Relaxed structures from a DFT study of V6Si5 (Ibam)

They can include metastable forms and reference structures, such as a clean host or a free molecule. Learned potentials proposed many of the starting structures, and made any amorphous part.

A crystal (V6Si5), relaxed in rev-vdW-DF2:
{"group": "Ibam", "cell": {"a": 7.453, "b": 15.875, "c": 4.821}, "sites": [["Si", "4a", 0, 0, 0.25], ["Si", "8j", 0.0911, 0.436, 0], ["Si", "8j", 0.2021, 0.2139, 0], ["V", "8g", 0, 0.3102, 0.25], ["V", "8j", 0.1133, 0.1434, 0.5], ["V", "8j", 0.2469, 0.4347, 0.5]]}
